Relaxed structures from a DFT study of cyclo[CH2CH2CHCHCH] adsorbed on Al/Sc-terminated Al3Sc(111)

They can include metastable forms and reference structures, such as a clean host or a free molecule. Learned potentials proposed many of the starting structures, and made any amorphous part.

A slab (Al48C5H7Sc16), relaxed in rev-vdW-DF2 with the first 32 atoms held:
76
Lattice="11.5808 0 0 -5.7904 10.0292 0 0 0 25" pbc="T T F"
Sc 0 0 6
Al 2.895 0 6
Sc 5.79 0 6
Al 8.686 0 6
Al -1.448 2.507 6
Al 1.448 2.507 6
Al 4.343 2.507 6
Al 7.238 2.507 6
Sc -2.895 5.015 6
Al 0 5.015 6
Sc 2.895 5.015 6
Al 5.79 5.015 6
Al -4.343 7.522 6
Al -1.448 7.522 6
Al 1.448 7.522 6
Al 4.343 7.522 6
Al 1.448 0.836 8.364
Al 4.343 0.836 8.364
Al 7.238 0.836 8.364
Al 10.133 0.836 8.364
Sc 0 3.343 8.364
Al 2.895 3.343 8.364
Sc 5.79 3.343 8.364
Al 8.686 3.343 8.364
Al -1.448 5.85 8.364
Al 1.448 5.85 8.364
Al 4.343 5.85 8.364
Al 7.238 5.85 8.364
Sc -2.895 8.358 8.364
Al 0 8.358 8.364
Sc 2.895 8.358 8.364
Al 5.79 8.358 8.364
Al 5.8 1.694 10.741
Sc 8.676 1.669 10.722
Al 7.222 4.175 10.745
Sc -0.008 6.697 10.705
Sc 5.798 6.706 10.696
Al -0.009 1.697 10.75
Sc 2.906 1.692 10.764
Al -1.413 4.159 10.76
Al 1.434 4.188 10.778
Al 4.366 4.174 10.815
Al -2.894 6.735 10.763
Al 2.9 6.689 10.812
Al -4.312 9.19 10.768
Al -1.473 9.194 10.762
Al 1.478 9.169 10.763
Al 4.306 9.178 10.772
Sc 5.792 0.002 13.043
Sc -2.884 5.019 13.035
Al 1.306 2.491 13.097
Al 5.858 5.023 13.088
Sc 5.777 10.017 13.056
Al 7.21 2.513 13.215
Al -0.033 4.993 13.173
Al 1.455 7.549 13.213
Al 4.334 7.533 13.222
Al -2.888 10.005 13.243
Al 2.888 9.993 13.247
Al 10.117 2.516 13.258
Sc 2.936 4.968 13.261
Al -4.316 7.544 13.26
Al -1.454 7.53 13.258
Al 4.382 2.518 13.363
C 3.704 3.33 15.351
H 1.731 4.445 15.493
H 3.245 2.358 15.602
C 2.818 4.473 15.633
H 5.919 3.348 15.704
H 5.673 5.753 15.775
C 3.506 5.575 16.052
C 4.976 3.675 16.17
H 3.051 6.535 16.297
C 4.931 5.211 16.388
H 4.904 3.158 17.142
H 5.157 5.482 17.434

A slab (Al48C5H7Sc16), relaxed in rev-vdW-DF2 with the first 32 atoms held:
76
Lattice="11.5808 0 0 -5.7904 10.0292 0 0 0 25" pbc="T T F"
Sc 0 0 6
Al 2.895 0 6
Sc 5.79 0 6
Al 8.686 0 6
Al -1.448 2.507 6
Al 1.448 2.507 6
Al 4.343 2.507 6
Al 7.238 2.507 6
Sc -2.895 5.015 6
Al 0 5.015 6
Sc 2.895 5.015 6
Al 5.79 5.015 6
Al -4.343 7.522 6
Al -1.448 7.522 6
Al 1.448 7.522 6
Al 4.343 7.522 6
Al 1.448 0.836 8.364
Al 4.343 0.836 8.364
Al 7.238 0.836 8.364
Al 10.133 0.836 8.364
Sc 0 3.343 8.364
Al 2.895 3.343 8.364
Sc 5.79 3.343 8.364
Al 8.686 3.343 8.364
Al -1.448 5.85 8.364
Al 1.448 5.85 8.364
Al 4.343 5.85 8.364
Al 7.238 5.85 8.364
Sc -2.895 8.358 8.364
Al 0 8.358 8.364
Sc 2.895 8.358 8.364
Al 5.79 8.358 8.364
Sc 2.906 1.69 10.691
Sc 8.683 1.677 10.718
Al -2.886 6.709 10.745
Sc -0.011 6.685 10.726
Al 2.883 6.708 10.738
Al 0.007 1.671 10.8
Al 5.798 1.716 10.765
Al -1.417 4.154 10.762
Al 1.406 4.159 10.765
Al 4.376 4.171 10.758
Al 7.216 4.176 10.761
Sc 5.799 6.7 10.754
Al -4.32 9.185 10.829
Al -1.466 9.189 10.757
Al 1.48 9.175 10.764
Al 4.331 9.198 10.78
Sc 5.804 0.002 13.049
Sc -2.894 5.013 13.043
Sc 2.882 5.002 13.036
Al 2.967 0.022 13.109
Al 4.205 7.506 13.073
Al -1.425 2.54 13.214
Al 1.439 2.53 13.185
Al -0.008 4.984 13.246
Al 5.8 4.978 13.222
Al -1.487 7.528 13.231
Al 2.875 9.999 13.21
Al 4.367 2.528 13.259
Al 7.236 2.509 13.263
Al 1.434 7.527 13.252
Sc 5.797 9.962 13.268
Al -4.319 7.521 13.366
C 6.7 8.406 15.351
H 1.126 0.629 15.528
H 5.381 6.611 15.59
H -3.833 8.223 15.644
C -5.311 9.783 15.648
H 3.565 8.19 15.766
C 5.667 7.539 16.113
C 4.971 9.844 16.065
H 10.236 0.734 16.326
C 4.446 8.464 16.373
H 6.116 7.231 17.073
H 4.112 8.413 17.424

A slab (Al48C5H7Sc16), relaxed in rev-vdW-DF2 with the first 32 atoms held:
76
Lattice="11.5808 0 0 -5.7904 10.0292 0 0 0 25" pbc="T T F"
Sc 0 0 6
Al 2.895 0 6
Sc 5.79 0 6
Al 8.686 0 6
Al -1.448 2.507 6
Al 1.448 2.507 6
Al 4.343 2.507 6
Al 7.238 2.507 6
Sc -2.895 5.015 6
Al 0 5.015 6
Sc 2.895 5.015 6
Al 5.79 5.015 6
Al -4.343 7.522 6
Al -1.448 7.522 6
Al 1.448 7.522 6
Al 4.343 7.522 6
Al 1.448 0.836 8.364
Al 4.343 0.836 8.364
Al 7.238 0.836 8.364
Al 10.133 0.836 8.364
Sc 0 3.343 8.364
Al 2.895 3.343 8.364
Sc 5.79 3.343 8.364
Al 8.686 3.343 8.364
Al -1.448 5.85 8.364
Al 1.448 5.85 8.364
Al 4.343 5.85 8.364
Al 7.238 5.85 8.364
Sc -2.895 8.358 8.364
Al 0 8.358 8.364
Sc 2.895 8.358 8.364
Al 5.79 8.358 8.364
Sc 2.888 1.674 10.73
Sc 8.691 1.691 10.69
Al 7.179 4.149 10.746
Al 4.361 4.167 10.746
Al -2.915 6.684 10.722
Al 2.904 6.724 10.749
Sc 5.779 6.692 10.739
Al -4.341 9.18 10.732
Al 4.316 9.191 10.743
Al 5.785 1.645 10.786
Al 0.012 1.713 10.759
Al -1.418 4.167 10.751
Al 1.419 4.174 10.774
Sc 0.016 6.701 10.789
Al -1.503 9.173 10.839
Al 1.454 9.191 10.809
Sc 0.028 0.003 13.027
Sc 2.893 5.042 13.047
Sc 8.648 4.961 13.008
Al 8.795 0.018 13.085
Al 7.201 2.527 13.134
Al 4.391 2.618 13.119
Al -1.565 7.381 13.134
Al -0.021 4.971 13.246
Al 5.78 5.005 13.249
Al -4.325 7.541 13.198
Al 4.333 7.538 13.24
Al 2.863 0.102 13.313
Al -1.437 2.502 13.272
Al 1.425 2.522 13.267
Sc -0.059 9.882 13.279
Al 1.578 7.58 13.353
H 6.868 0.683 14.949
C -1.002 8.346 14.918
C 0.487 8.555 15.122
C -1.688 9.685 15.13
H -1.409 7.521 15.526
H -2.692 9.553 15.565
H 0.969 7.781 15.732
C 0.645 9.972 15.7
H 4.942 1.533 16
C 5.026 0.436 16.088
H 1.392 10.024 16.505
H 4.797 0.164 17.135

A slab (Al48C5H7Sc16), relaxed in rev-vdW-DF2 with the first 32 atoms held:
76
Lattice="11.5808 0 0 -5.7904 10.0292 0 0 0 25" pbc="T T F"
Sc 0 0 6
Al 2.895 0 6
Sc 5.79 0 6
Al 8.686 0 6
Al -1.448 2.507 6
Al 1.448 2.507 6
Al 4.343 2.507 6
Al 7.238 2.507 6
Sc -2.895 5.015 6
Al 0 5.015 6
Sc 2.895 5.015 6
Al 5.79 5.015 6
Al -4.343 7.522 6
Al -1.448 7.522 6
Al 1.448 7.522 6
Al 4.343 7.522 6
Al 1.448 0.836 8.364
Al 4.343 0.836 8.364
Al 7.238 0.836 8.364
Al 10.133 0.836 8.364
Sc 0 3.343 8.364
Al 2.895 3.343 8.364
Sc 5.79 3.343 8.364
Al 8.686 3.343 8.364
Al -1.448 5.85 8.364
Al 1.448 5.85 8.364
Al 4.343 5.85 8.364
Al 7.238 5.85 8.364
Sc -2.895 8.358 8.364
Al 0 8.358 8.364
Sc 2.895 8.358 8.364
Al 5.79 8.358 8.364
Sc 2.878 1.712 10.693
Sc 8.691 1.676 10.686
Al 4.4 4.137 10.748
Al 1.44 4.181 10.725
Al -2.94 6.657 10.726
Al 2.906 6.685 10.716
Sc 5.768 6.67 10.712
Al -0.008 1.717 10.766
Al 5.793 1.653 10.838
Al -1.413 4.172 10.819
Al 7.226 4.152 10.809
Sc -0.003 6.701 10.763
Al -4.316 9.179 10.77
Al -1.464 9.234 10.763
Al 1.476 9.17 10.832
Al 4.314 9.18 10.757
Sc 11.573 -0.001 13.046
Sc 2.941 4.974 12.997
Al -1.759 7.665 12.952
Al 8.736 0.015 13.16
Al 2.821 0.1 13.179
Al -1.438 2.499 13.228
Al 1.407 2.558 13.226
Al 5.805 4.949 13.248
Sc -2.856 5.015 13.166
Al 1.591 7.481 13.239
Al 4.328 7.506 13.204
Al 7.152 7.5 13.226
Al 4.384 2.471 13.26
Al 7.24 2.467 13.27
Al 0.031 5.049 13.278
Sc 0.004 9.822 13.272
C -0.926 7.591 14.799
C -0.87 6.047 14.95
C 0.514 8.034 14.994
H -1.869 5.683 15.294
H 0.603 9.091 15.356
H -1.622 8.03 15.54
H 0.759 4.905 15.985
H 2.138 6.849 15.97
C 0.169 5.829 16.1
C 1.072 7.096 16.108
H -0.365 5.746 17.062
H 0.993 7.602 17.085

A slab (Al48C5H7Sc16), relaxed in rev-vdW-DF2 with the first 32 atoms held:
76
Lattice="11.5808 0 0 -5.7904 10.0292 0 0 0 25" pbc="T T F"
Sc 0 0 6
Al 2.895 0 6
Sc 5.79 0 6
Al 8.686 0 6
Al -1.448 2.507 6
Al 1.448 2.507 6
Al 4.343 2.507 6
Al 7.238 2.507 6
Sc -2.895 5.015 6
Al 0 5.015 6
Sc 2.895 5.015 6
Al 5.79 5.015 6
Al -4.343 7.522 6
Al -1.448 7.522 6
Al 1.448 7.522 6
Al 4.343 7.522 6
Al 1.448 0.836 8.364
Al 4.343 0.836 8.364
Al 7.238 0.836 8.364
Al 10.133 0.836 8.364
Sc 0 3.343 8.364
Al 2.895 3.343 8.364
Sc 5.79 3.343 8.364
Al 8.686 3.343 8.364
Al -1.448 5.85 8.364
Al 1.448 5.85 8.364
Al 4.343 5.85 8.364
Al 7.238 5.85 8.364
Sc -2.895 8.358 8.364
Al 0 8.358 8.364
Sc 2.895 8.358 8.364
Al 5.79 8.358 8.364
Sc 2.888 1.67 10.72
Al 7.215 4.183 10.735
Sc -0.015 6.665 10.697
Sc 5.788 6.7 10.725
Al 4.333 9.177 10.742
Al -0.01 1.689 10.764
Al 5.774 1.687 10.761
Sc 8.671 1.654 10.773
Al 1.411 4.148 10.768
Al -1.428 4.152 10.762
Al 4.38 4.157 10.772
Al -2.898 6.731 10.766
Al 2.888 6.698 10.752
Al -4.305 9.182 10.763
Al -1.455 9.184 10.797
Al 1.479 9.165 10.806
Sc -2.89 5.039 13.039
Sc 2.899 5.002 13.045
Sc -5.783 10.025 13.047
Sc 5.865 0.012 13.147
Al 7.161 2.646 13.07
Al 1.445 7.456 13.125
Al -1.419 2.509 13.243
Al -4.307 7.551 13.245
Al 4.311 7.554 13.209
Al 1.44 2.508 13.262
Al 4.361 2.523 13.254
Al -0.006 4.974 13.254
Al 5.777 5.035 13.255
Al -1.44 7.54 13.254
Al -2.88 10.007 13.262
Al 2.912 10.017 13.368
C 7.538 0.123 15.242
H 6.416 0.068 15.253
H 2.559 8.098 15.645
H 7.575 2.35 15.743
C 8.001 1.363 15.936
C 2.328 9.042 16.163
H 4.481 9.486 16.223
C 9.015 1.122 16.788
C 3.565 9.688 16.819
H 1.581 8.813 16.943
H 9.554 1.885 17.352
H 3.762 9.303 17.831
